Relaxed structures: Fm-3m NaBr(100) on Pm-3m CsPbBr3(100)

2 cells of NaBr(100) on 1 of CsPbBr3(100), with [010] along [010]; the film is strained by −0.2% and −0.2% in the plane and +0.3% along its normal. The learned potential PET-MAD placed the film on the substrate, for up to three pairs of terminations. DFT then relaxed up to 6 Å on each side of the interface, with the rest of the substrate held and the rest of the film rigid, and the same atoms of each slab alone.

The interface (26 Br, 4 Cs, 14 Na and 4 Pb atoms), relaxed in r2SCAN+rVV10:
48
Lattice="5.8804 0 0 0 5.8804 0 0 0 56" pbc="T T F"
Br 2.912 2.928 7.261
Cs 5.874 5.877 7.912
Pb 2.93 2.939 10.157
Br 5.871 2.929 10.355
Br 2.921 5.877 10.351
Cs 0 0 13.231
Br 2.94 2.94 13.231
Br 2.94 0 16.171
Br 0 2.94 16.171
Pb 2.94 2.94 16.171
Cs 0 0 19.111
Br 2.94 2.94 19.111
Br 2.94 0 22.051
Br 0 2.94 22.051
Pb 2.94 2.94 22.051
Br 2.946 2.954 25.017
Cs 0.029 0.053 25.118
Br 2.959 0.038 27.839
Br 0.017 2.986 27.839
Pb 2.958 2.979 27.919
Br 0.016 0.049 30.942
Na 2.957 0.046 30.917
Na 0.016 2.99 30.916
Br 2.956 2.987 30.994
Na 0.014 0.049 33.863
Br 2.954 0.049 33.897
Br 0.013 2.99 33.897
Na 2.953 2.989 33.963
Br 0.012 0.049 36.861
Na 2.953 0.049 36.861
Na 0.012 2.989 36.861
Br 2.953 2.989 36.861
Na 0.012 0.049 39.814
Br 2.953 0.049 39.814
Br 0.012 2.989 39.814
Na 2.953 2.989 39.814
Br 0.012 0.049 42.768
Na 2.953 0.049 42.768
Na 0.012 2.989 42.768
Br 2.953 2.989 42.768
Br 2.955 0.048 45.705
Na 0.023 0.054 45.741
Br 0.015 2.988 45.705
Na 2.964 2.994 45.741
Na 2.957 0.049 48.605
Na 0.017 2.989 48.605
Br 0.017 0.047 48.737
Br 2.957 2.987 48.737

The strained slab of Fm-3m NaBr(100) alone (14 Br and 14 Na atoms), relaxed in r2SCAN+rVV10:
28
Lattice="5.8804 0 0 0 5.8804 0 0 0 32" pbc="T T F"
Br 0.002 0.049 7.081
Br 2.944 2.989 7.085
Na 2.937 0.053 7.216
Na 0.001 2.985 7.209
Na 0.008 0.048 10.059
Br 2.947 0.054 10.113
Br 0.007 2.988 10.099
Na 2.95 2.994 10.071
Br 0.007 0.051 13.043
Na 2.947 0.051 13.043
Na 0.007 2.991 13.043
Br 2.947 2.991 13.043
Na 0.007 0.051 15.996
Br 2.947 0.051 15.996
Br 0.007 2.991 15.996
Na 2.947 2.991 15.996
Br 0.007 0.051 18.95
Na 2.947 0.051 18.95
Na 0.007 2.991 18.95
Br 2.947 2.991 18.95
Br 2.95 0.05 21.887
Na 0.018 0.055 21.923
Br 0.01 2.99 21.887
Na 2.959 2.996 21.923
Na 2.952 0.051 24.787
Na 0.012 2.991 24.787
Br 0.012 0.048 24.919
Br 2.952 2.989 24.919

The interface (26 Br, 4 Cs, 14 Na and 4 Pb atoms), relaxed in r2SCAN+rVV10:
48
Lattice="5.8804 0 0 0 5.8804 0 0 0 56" pbc="T T F"
Pb 2.93 2.936 7.323
Br 5.873 2.933 7.689
Br 2.932 5.874 7.689
Br 2.932 2.935 10.152
Cs 5.879 5.877 10.171
Br 2.94 0 13.148
Br 0 2.94 13.148
Pb 2.94 2.94 13.148
Cs 0 0 16.089
Br 2.94 2.94 16.089
Br 2.94 0 19.029
Br 0 2.94 19.029
Pb 2.94 2.94 19.029
Cs 0 0 21.969
Br 2.94 2.94 21.969
Br 0.017 2.958 24.835
Br 3.025 0.019 24.856
Pb 2.953 2.961 24.975
Cs 0.216 0.014 27.35
Br 2.746 2.981 27.873
Br 2.564 0.11 30.828
Na 2.628 3.051 30.792
Br 5.567 3.069 30.837
Na 5.499 0.131 31.167
Na 2.596 0.113 33.839
Br 2.616 3.054 33.826
Na 5.557 3.061 33.839
Br 5.539 0.119 33.944
Br 2.607 0.117 36.825
Na 5.547 0.117 36.825
Na 2.607 3.057 36.825
Br 5.547 3.057 36.825
Na 2.607 0.117 39.779
Br 5.547 0.117 39.779
Br 2.607 3.057 39.779
Na 5.547 3.057 39.779
Br 2.607 0.117 42.733
Na 5.547 0.117 42.733
Na 2.607 3.057 42.733
Br 5.547 3.057 42.733
Na 2.618 0.122 45.705
Br 5.55 0.116 45.669
Br 2.61 3.056 45.669
Na 5.558 3.062 45.705
Na 5.552 0.117 48.57
Na 2.612 3.057 48.57
Br 2.611 0.114 48.701
Br 5.551 3.055 48.701
